Relaxed structures from a DFT study of CCC adsorbed on Ru(10-15) precovered with 14.8 O per nm²

They can include metastable forms and reference structures, such as a clean host or a free molecule. Learned potentials proposed many of the starting structures, and made any amorphous part.

A slab (C3O20Ru80), relaxed in rev-vdW-DF2 with the first 40 atoms held:
103
Lattice="12.5651 0 0 -1.1695 10.7792 0 0 0 22.5" pbc="T T F"
Ru 6.883 0.747 6
Ru 6.591 3.442 6
Ru 6.299 6.136 6
Ru 6.006 8.831 6
Ru 0.308 0.034 6.134
Ru 0.016 2.728 6.134
Ru -0.276 5.423 6.134
Ru -0.569 8.118 6.134
Ru 4.544 1.856 6.804
Ru 4.252 4.551 6.804
Ru 3.96 7.246 6.804
Ru 3.667 9.941 6.804
Ru 10.535 1.143 6.937
Ru 10.242 3.838 6.937
Ru 9.95 6.533 6.937
Ru 9.657 9.227 6.937
Ru 2.498 0.271 7.607
Ru 2.205 2.966 7.607
Ru 1.913 5.661 7.607
Ru 1.621 8.355 7.607
Ru 8.196 2.252 7.741
Ru 7.903 4.947 7.741
Ru 7.611 7.642 7.741
Ru 7.318 10.337 7.741
Ru 0.159 1.381 8.411
Ru -0.134 4.075 8.411
Ru -0.426 6.77 8.411
Ru -0.718 9.465 8.411
Ru 6.149 0.667 8.544
Ru 5.857 3.362 8.544
Ru 5.564 6.057 8.544
Ru 5.272 8.752 8.544
Ru 10.385 2.49 9.214
Ru 10.092 5.185 9.214
Ru 9.8 7.88 9.214
Ru 9.508 10.574 9.214
Ru 3.81 1.777 9.348
Ru 3.518 4.471 9.348
Ru 3.225 7.166 9.348
Ru 2.933 9.861 9.348
Ru 8.352 0.905 10.004
Ru 8.055 3.59 10.002
Ru 7.749 6.295 10.01
Ru 7.468 9 10.004
Ru 1.732 0.188 10.117
Ru 1.431 2.883 10.14
Ru 0.845 8.268 10.136
Ru 1.134 5.574 10.171
Ru 5.959 2.013 10.808
Ru 5.711 4.725 10.799
Ru 5.408 7.388 10.804
Ru 5.084 10.095 10.808
Ru 11.993 1.295 10.947
Ru 11.668 3.998 10.93
Ru 11.382 6.684 10.922
Ru 11.105 9.39 10.953
Ru 3.692 3.104 11.588
Ru 3.476 5.773 11.555
Ru 3.086 8.597 11.583
Ru 3.951 0.422 11.701
Ru 9.597 2.408 11.69
Ru 9.306 5.102 11.696
Ru 9.013 7.79 11.693
Ru 8.727 10.488 11.702
Ru 7.621 0.831 12.546
Ru 1.48 1.568 12.506
Ru 7.329 3.542 12.547
Ru 0.616 9.569 12.506
Ru 0.973 4.211 12.638
Ru 7.033 6.216 12.564
Ru 0.684 6.873 12.634
Ru 6.75 8.897 12.55
O 2.711 7.118 12.86
O 3.004 4.392 12.953
Ru 5.255 1.929 13.47
Ru 4.358 10.02 13.483
O 9.866 2.429 13.552
Ru 11.744 2.6 13.618
Ru 4.947 4.614 13.578
O 9.548 5.127 13.582
Ru 4.636 7.332 13.554
O 9.279 7.833 13.558
Ru 11.155 8.067 13.615
O 8.936 10.514 13.559
Ru 11.409 5.33 13.673
Ru 10.859 10.72 13.663
C 3.984 0.445 13.809
O 7.173 2.151 13.95
O 6.266 10.223 13.949
O 1.176 2.82 14.009
O 6.869 4.831 13.979
O 6.56 7.539 13.973
O 0.593 8.276 14.004
C 1.37 0.148 14.076
C 2.659 0.298 14.053
O 0.823 5.544 14.068
O 3.93 8.704 14.729
O 4.594 3.115 14.752
O 4.432 5.941 14.836
O 11.73 1.301 15.008
O 11.518 3.957 14.986
O 11.217 6.692 14.985
O 10.864 9.332 15.009

A slab (C3O20Ru80), relaxed in rev-vdW-DF2 with the first 40 atoms held:
103
Lattice="12.5651 0 0 -1.1695 10.7792 0 0 0 22.5" pbc="T T F"
Ru 6.883 0.747 6
Ru 6.591 3.442 6
Ru 6.299 6.136 6
Ru 6.006 8.831 6
Ru 0.308 0.034 6.134
Ru 0.016 2.728 6.134
Ru -0.276 5.423 6.134
Ru -0.569 8.118 6.134
Ru 4.544 1.856 6.804
Ru 4.252 4.551 6.804
Ru 3.96 7.246 6.804
Ru 3.667 9.941 6.804
Ru 10.535 1.143 6.937
Ru 10.242 3.838 6.937
Ru 9.95 6.533 6.937
Ru 9.657 9.227 6.937
Ru 2.498 0.271 7.607
Ru 2.205 2.966 7.607
Ru 1.913 5.661 7.607
Ru 1.621 8.355 7.607
Ru 8.196 2.252 7.741
Ru 7.903 4.947 7.741
Ru 7.611 7.642 7.741
Ru 7.318 10.337 7.741
Ru 0.159 1.381 8.411
Ru -0.134 4.075 8.411
Ru -0.426 6.77 8.411
Ru -0.718 9.465 8.411
Ru 6.149 0.667 8.544
Ru 5.857 3.362 8.544
Ru 5.564 6.057 8.544
Ru 5.272 8.752 8.544
Ru 10.385 2.49 9.214
Ru 10.092 5.185 9.214
Ru 9.8 7.88 9.214
Ru 9.508 10.574 9.214
Ru 3.81 1.777 9.348
Ru 3.518 4.471 9.348
Ru 3.225 7.166 9.348
Ru 2.933 9.861 9.348
Ru 8.356 0.916 9.989
Ru 8.059 3.602 9.986
Ru 7.769 6.289 9.982
Ru 7.477 8.987 9.985
Ru 1.778 0.192 10.135
Ru 1.472 2.894 10.104
Ru 1.181 5.581 10.123
Ru 0.888 8.266 10.104
Ru 5.965 2.021 10.802
Ru 5.665 4.69 10.828
Ru 5.369 7.415 10.831
Ru 5.091 10.084 10.805
Ru 11.687 3.992 10.928
Ru 11.395 6.692 10.928
Ru 11.981 1.308 11.004
Ru 11.107 9.378 11.003
Ru 3.716 3.125 11.614
Ru 3.464 5.83 11.616
Ru 3.132 8.523 11.614
Ru 4.006 0.433 11.664
Ru 9.72 2.405 11.768
Ru 9.466 5.119 11.764
Ru 9.124 7.819 11.763
Ru 8.801 10.495 11.755
Ru 1.599 1.464 12.395
Ru 1.297 4.228 12.409
Ru 1.003 6.921 12.414
Ru 0.709 9.686 12.396
Ru 6.958 6.208 12.549
Ru 7.568 0.824 12.581
Ru 7.282 3.512 12.568
Ru 6.724 8.912 12.575
O 9.135 3.721 13.117
O 8.817 6.413 13.11
O 9.444 1.013 13.157
O 2.573 2.959 13.203
O 2.352 5.703 13.216
O 1.981 8.433 13.205
O 8.585 9.115 13.167
Ru 5.287 1.921 13.439
Ru 4.414 10.039 13.431
Ru 11.053 10.746 13.415
Ru 11.883 2.771 13.473
Ru 11.325 7.912 13.454
Ru 4.949 4.618 13.572
Ru 4.66 7.335 13.572
C 4.018 0.431 13.778
Ru 11.634 5.351 13.832
C 2.689 0.286 14.047
O 7.151 2.148 14.022
O 6.816 4.832 13.979
O 6.527 7.519 13.982
O 6.281 10.221 14.022
C 1.406 0.154 14.182
O 0.56 4.081 14.244
O 0.253 6.906 14.253
O 11.366 1.295 14.506
O 10.525 9.252 14.498
O 4.623 3.156 14.744
O 10.78 3.905 14.671
O 10.479 6.583 14.653
O 4.033 8.695 14.742
O 4.314 5.926 14.807

A slab (C3O20Ru80), relaxed in rev-vdW-DF2 with the first 40 atoms held:
103
Lattice="12.5651 0 0 -1.1695 10.7792 0 0 0 22.5" pbc="T T F"
Ru 6.883 0.747 6
Ru 6.591 3.442 6
Ru 6.299 6.136 6
Ru 6.006 8.831 6
Ru 0.308 0.034 6.134
Ru 0.016 2.728 6.134
Ru -0.276 5.423 6.134
Ru -0.569 8.118 6.134
Ru 4.544 1.856 6.804
Ru 4.252 4.551 6.804
Ru 3.96 7.246 6.804
Ru 3.667 9.941 6.804
Ru 10.535 1.143 6.937
Ru 10.242 3.838 6.937
Ru 9.95 6.533 6.937
Ru 9.657 9.227 6.937
Ru 2.498 0.271 7.607
Ru 2.205 2.966 7.607
Ru 1.913 5.661 7.607
Ru 1.621 8.355 7.607
Ru 8.196 2.252 7.741
Ru 7.903 4.947 7.741
Ru 7.611 7.642 7.741
Ru 7.318 10.337 7.741
Ru 0.159 1.381 8.411
Ru -0.134 4.075 8.411
Ru -0.426 6.77 8.411
Ru -0.718 9.465 8.411
Ru 6.149 0.667 8.544
Ru 5.857 3.362 8.544
Ru 5.564 6.057 8.544
Ru 5.272 8.752 8.544
Ru 10.385 2.49 9.214
Ru 10.092 5.185 9.214
Ru 9.8 7.88 9.214
Ru 9.508 10.574 9.214
Ru 3.81 1.777 9.348
Ru 3.518 4.471 9.348
Ru 3.225 7.166 9.348
Ru 2.933 9.861 9.348
Ru 8.347 0.901 10.013
Ru 8.046 3.62 9.983
Ru 7.755 6.312 9.987
Ru 7.485 9.007 10.009
Ru 1.749 0.184 10.133
Ru 1.482 2.872 10.139
Ru 1.179 5.574 10.132
Ru 0.871 8.273 10.139
Ru 5.977 2.01 10.837
Ru 5.654 4.712 10.806
Ru 5.385 7.397 10.818
Ru 5.074 10.068 10.797
Ru 12.011 1.254 10.913
Ru 11.69 4.028 10.929
Ru 11.409 6.704 10.929
Ru 11.132 9.373 10.92
Ru 4.035 0.415 11.618
Ru 3.455 5.815 11.613
Ru 3.159 8.516 11.601
Ru 9.573 2.466 11.725
Ru 3.729 3.13 11.661
Ru 9.147 7.835 11.714
Ru 9.437 5.13 11.751
Ru 8.854 10.609 11.8
Ru 1.624 1.518 12.446
Ru 1.315 4.169 12.391
Ru 7.329 3.514 12.547
Ru 1.022 6.867 12.472
Ru 0.718 9.562 12.509
Ru 7.577 0.852 12.582
Ru 6.949 6.204 12.553
Ru 6.665 8.915 12.561
O 8.808 6.438 13.078
O 8.534 9.149 13.066
O 2.938 0.28 13.245
Ru 11.771 2.471 13.24
O 2.366 5.624 13.231
O 2.096 8.331 13.226
O 2.629 3 13.313
Ru 5.31 1.951 13.435
C 10.242 3.91 13.358
Ru 11.539 5.425 13.501
Ru 4.388 10.051 13.534
O 10.665 0.819 13.566
Ru 4.965 4.613 13.551
Ru 4.65 7.336 13.57
Ru 11.069 10.436 13.596
C 8.423 2.126 13.748
C 9.135 3.224 13.814
O 0.205 3.99 14.041
O 6.837 4.797 13.972
O 6.521 7.526 13.981
Ru 11.431 7.931 13.959
O 6.264 10.243 13.98
O 0.558 1.311 14.164
O 0.325 6.681 14.33
O 0.049 9.462 14.367
O 10.473 6.439 14.681
O 10.207 9.171 14.707
O 5.064 0.631 14.782
O 4.824 3.181 14.806
O 4.367 5.907 14.81
O 4.07 8.671 14.807

A slab (C3O20Ru80), relaxed in rev-vdW-DF2 with the first 40 atoms held:
103
Lattice="12.5651 0 0 -1.1695 10.7792 0 0 0 22.5" pbc="T T F"
Ru 6.883 0.747 6
Ru 6.591 3.442 6
Ru 6.299 6.136 6
Ru 6.006 8.831 6
Ru 0.308 0.034 6.134
Ru 0.016 2.728 6.134
Ru -0.276 5.423 6.134
Ru -0.569 8.118 6.134
Ru 4.544 1.856 6.804
Ru 4.252 4.551 6.804
Ru 3.96 7.246 6.804
Ru 3.667 9.941 6.804
Ru 10.535 1.143 6.937
Ru 10.242 3.838 6.937
Ru 9.95 6.533 6.937
Ru 9.657 9.227 6.937
Ru 2.498 0.271 7.607
Ru 2.205 2.966 7.607
Ru 1.913 5.661 7.607
Ru 1.621 8.355 7.607
Ru 8.196 2.252 7.741
Ru 7.903 4.947 7.741
Ru 7.611 7.642 7.741
Ru 7.318 10.337 7.741
Ru 0.159 1.381 8.411
Ru -0.134 4.075 8.411
Ru -0.426 6.77 8.411
Ru -0.718 9.465 8.411
Ru 6.149 0.667 8.544
Ru 5.857 3.362 8.544
Ru 5.564 6.057 8.544
Ru 5.272 8.752 8.544
Ru 10.385 2.49 9.214
Ru 10.092 5.185 9.214
Ru 9.8 7.88 9.214
Ru 9.508 10.574 9.214
Ru 3.81 1.777 9.348
Ru 3.518 4.471 9.348
Ru 3.225 7.166 9.348
Ru 2.933 9.861 9.348
Ru 8.345 0.948 9.996
Ru 8.042 3.602 9.988
Ru 7.758 6.33 10
Ru 7.488 8.988 9.97
Ru 1.756 0.194 10.141
Ru 1.443 2.883 10.126
Ru 1.155 5.572 10.124
Ru 0.869 8.273 10.121
Ru 5.966 1.988 10.807
Ru 5.699 4.723 10.795
Ru 5.371 7.331 10.786
Ru 5.079 10.129 10.78
Ru 11.923 1.301 10.945
Ru 11.698 3.974 10.93
Ru 11.398 6.682 10.97
Ru 11.136 9.371 10.96
Ru 4.026 0.304 11.619
Ru 3.76 3.19 11.575
Ru 3.463 5.716 11.584
Ru 3.135 8.639 11.603
Ru 8.74 10.558 11.64
Ru 9.681 2.408 11.712
Ru 9.368 5.15 11.773
Ru 9.125 7.898 11.885
Ru 1.1 4.22 12.524
Ru 0.845 6.847 12.54
Ru 6.673 8.891 12.453
Ru 0.714 9.598 12.517
Ru 7.633 0.811 12.556
Ru 1.312 1.338 12.565
Ru 7.244 3.495 12.585
Ru 7.002 6.191 12.607
O 3.323 1.684 12.874
O 2.821 7.135 12.87
O 9.122 3.679 13.105
O 3.086 4.38 13.071
O 8.867 6.454 13.21
Ru 11.539 5.336 13.342
C 8.916 9.597 13.39
Ru 11.347 7.943 13.539
Ru 10.797 10.426 13.489
Ru 5.241 1.881 13.566
Ru 11.677 2.309 13.558
Ru 4.678 7.348 13.584
Ru 4.992 4.614 13.651
Ru 4.461 10.015 13.773
O 0.947 2.789 13.898
O 1.366 0.053 14.014
O 7.163 2.081 13.993
O 6.899 4.817 14.039
O 0.849 5.503 14.023
O 6.573 7.57 13.964
O 0.713 8.235 13.956
C 7.724 10.001 13.954
C 6.4 10.204 14.062
O 11.076 3.852 14.468
O 11.025 1.034 14.634
O 10.923 6.505 14.711
O 4.883 0.531 14.902
O 4.798 3.195 14.893
O 4.506 5.965 14.893
O 4.006 8.586 14.903
O 10.882 9.13 14.929

A slab (C3O20Ru80), relaxed in rev-vdW-DF2 with the first 40 atoms held:
103
Lattice="12.5651 0 0 -1.1695 10.7792 0 0 0 22.5" pbc="T T F"
Ru 6.883 0.747 6
Ru 6.591 3.442 6
Ru 6.299 6.136 6
Ru 6.006 8.831 6
Ru 0.308 0.034 6.134
Ru 0.016 2.728 6.134
Ru -0.276 5.423 6.134
Ru -0.569 8.118 6.134
Ru 4.544 1.856 6.804
Ru 4.252 4.551 6.804
Ru 3.96 7.246 6.804
Ru 3.667 9.941 6.804
Ru 10.535 1.143 6.937
Ru 10.242 3.838 6.937
Ru 9.95 6.533 6.937
Ru 9.657 9.227 6.937
Ru 2.498 0.271 7.607
Ru 2.205 2.966 7.607
Ru 1.913 5.661 7.607
Ru 1.621 8.355 7.607
Ru 8.196 2.252 7.741
Ru 7.903 4.947 7.741
Ru 7.611 7.642 7.741
Ru 7.318 10.337 7.741
Ru 0.159 1.381 8.411
Ru -0.134 4.075 8.411
Ru -0.426 6.77 8.411
Ru -0.718 9.465 8.411
Ru 6.149 0.667 8.544
Ru 5.857 3.362 8.544
Ru 5.564 6.057 8.544
Ru 5.272 8.752 8.544
Ru 10.385 2.49 9.214
Ru 10.092 5.185 9.214
Ru 9.8 7.88 9.214
Ru 9.508 10.574 9.214
Ru 3.81 1.777 9.348
Ru 3.518 4.471 9.348
Ru 3.225 7.166 9.348
Ru 2.933 9.861 9.348
Ru 8.327 0.953 10.01
Ru 8.047 3.61 9.986
Ru 7.763 6.319 9.993
Ru 7.472 8.981 9.979
Ru 1.762 0.185 10.141
Ru 1.456 2.871 10.116
Ru 1.171 5.577 10.117
Ru 0.869 8.277 10.115
Ru 5.977 1.981 10.796
Ru 5.651 4.702 10.811
Ru 5.383 7.378 10.773
Ru 5.098 10.116 10.782
Ru 11.927 1.3 10.928
Ru 11.711 3.974 10.935
Ru 11.403 6.677 10.961
Ru 11.125 9.362 10.966
Ru 4.029 0.34 11.613
Ru 3.692 3.225 11.598
Ru 3.433 5.707 11.589
Ru 3.135 8.63 11.61
Ru 8.737 10.543 11.635
Ru 9.693 2.403 11.733
Ru 9.379 5.137 11.777
Ru 9.121 7.884 11.89
Ru 1.312 4.299 12.425
Ru 1.334 1.312 12.528
Ru 7.241 3.48 12.548
Ru 6.983 6.204 12.55
Ru 0.853 6.84 12.542
Ru 6.679 8.917 12.505
Ru 7.639 0.782 12.602
Ru 0.713 9.57 12.602
O 3.315 1.745 12.888
O 2.828 7.107 12.887
O 9.112 3.681 13.118
O 8.839 6.425 13.204
O 2.723 9.843 13.171
Ru 11.599 5.284 13.319
C 8.996 9.548 13.357
Ru 5.249 1.922 13.544
Ru 11.723 2.342 13.499
Ru 11.333 7.933 13.533
Ru 10.832 10.452 13.459
Ru 4.832 4.612 13.607
Ru 4.69 7.335 13.555
O 1.018 2.856 13.75
O 6.73 4.807 13.944
O 1.34 0.098 14.047
O 7.159 2.122 13.983
O 0.946 5.469 13.986
O 6.582 7.528 13.95
O 0.669 8.164 14.01
C 7.836 9.956 13.971
Ru 4.614 10.058 14.055
C 6.554 10.22 14.223
O 11.126 3.837 14.489
O 11.043 1.057 14.576
O 10.894 6.471 14.65
O 4.523 3.219 14.8
O 4.257 5.914 14.808
O 10.894 9.142 14.914
O 5.098 0.694 15.038
O 4.295 8.509 15.04

A slab (O20Ru80), relaxed in rev-vdW-DF2 with the first 40 atoms held:
100
Lattice="12.5651 0 0 -1.1695 10.7792 0 0 0 22.5" pbc="T T F"
Ru 6.883 0.747 6
Ru 6.591 3.442 6
Ru 6.299 6.136 6
Ru 6.006 8.831 6
Ru 0.308 0.034 6.134
Ru 0.016 2.728 6.134
Ru -0.276 5.423 6.134
Ru -0.569 8.118 6.134
Ru 4.544 1.856 6.804
Ru 4.252 4.551 6.804
Ru 3.96 7.246 6.804
Ru 3.667 9.941 6.804
Ru 10.535 1.143 6.937
Ru 10.242 3.838 6.937
Ru 9.95 6.533 6.937
Ru 9.657 9.227 6.937
Ru 2.498 0.271 7.607
Ru 2.205 2.966 7.607
Ru 1.913 5.661 7.607
Ru 1.621 8.355 7.607
Ru 8.196 2.252 7.741
Ru 7.903 4.947 7.741
Ru 7.611 7.642 7.741
Ru 7.318 10.337 7.741
Ru 0.159 1.381 8.411
Ru -0.134 4.075 8.411
Ru -0.426 6.77 8.411
Ru -0.718 9.465 8.411
Ru 6.149 0.667 8.544
Ru 5.857 3.362 8.544
Ru 5.564 6.057 8.544
Ru 5.272 8.752 8.544
Ru 10.385 2.49 9.214
Ru 10.092 5.185 9.214
Ru 9.8 7.88 9.214
Ru 9.508 10.574 9.214
Ru 3.81 1.777 9.348
Ru 3.518 4.471 9.348
Ru 3.225 7.166 9.348
Ru 2.933 9.861 9.348
Ru 8.347 0.915 9.985
Ru 8.057 3.592 10.007
Ru 7.753 6.295 10.023
Ru 7.458 8.988 9.992
Ru 1.733 0.188 10.099
Ru 0.849 8.283 10.148
Ru 1.44 2.87 10.152
Ru 1.149 5.575 10.169
Ru 5.967 2.003 10.792
Ru 5.713 4.726 10.79
Ru 5.407 7.382 10.797
Ru 5.087 10.11 10.794
Ru 11.681 4.003 10.938
Ru 11.399 6.681 10.931
Ru 11.995 1.288 10.951
Ru 11.11 9.396 10.955
Ru 3.498 5.77 11.542
Ru 3.711 3.08 11.583
Ru 3.102 8.627 11.575
Ru 8.722 10.487 11.642
Ru 3.896 0.412 11.72
Ru 9.615 2.399 11.695
Ru 9.309 5.095 11.714
Ru 9.017 7.809 11.71
Ru 1.539 1.521 12.435
Ru 0.663 9.617 12.434
Ru 7.612 0.83 12.502
Ru 7.296 3.536 12.536
Ru 6.711 8.89 12.524
Ru 1.045 4.215 12.633
Ru 7.024 6.218 12.575
Ru 0.76 6.88 12.63
O 2.761 7.12 12.85
O 3.048 4.401 12.949
Ru 5.168 1.884 13.432
O 10.008 2.392 13.546
Ru 4.278 10.05 13.451
O 9.15 10.535 13.473
Ru 11.885 2.582 13.581
Ru 4.956 4.63 13.621
O 9.647 5.132 13.589
Ru 4.651 7.329 13.591
O 9.427 7.897 13.557
Ru 11.297 8.108 13.58
Ru 10.975 10.732 13.649
Ru 11.499 5.34 13.686
O 7.106 2.106 13.901
O 0.734 8.392 13.947
O 6.216 10.245 13.893
O 1.332 2.727 13.951
O 6.893 4.821 13.99
O 6.59 7.558 13.983
O 0.916 5.551 14.075
O 4.531 2.987 14.706
O 3.851 8.816 14.69
O 4.474 5.952 14.878
O 12.111 1.249 14.987
O 11.646 3.94 14.962
O 11.349 6.731 14.966
O 11.239 9.467 14.985
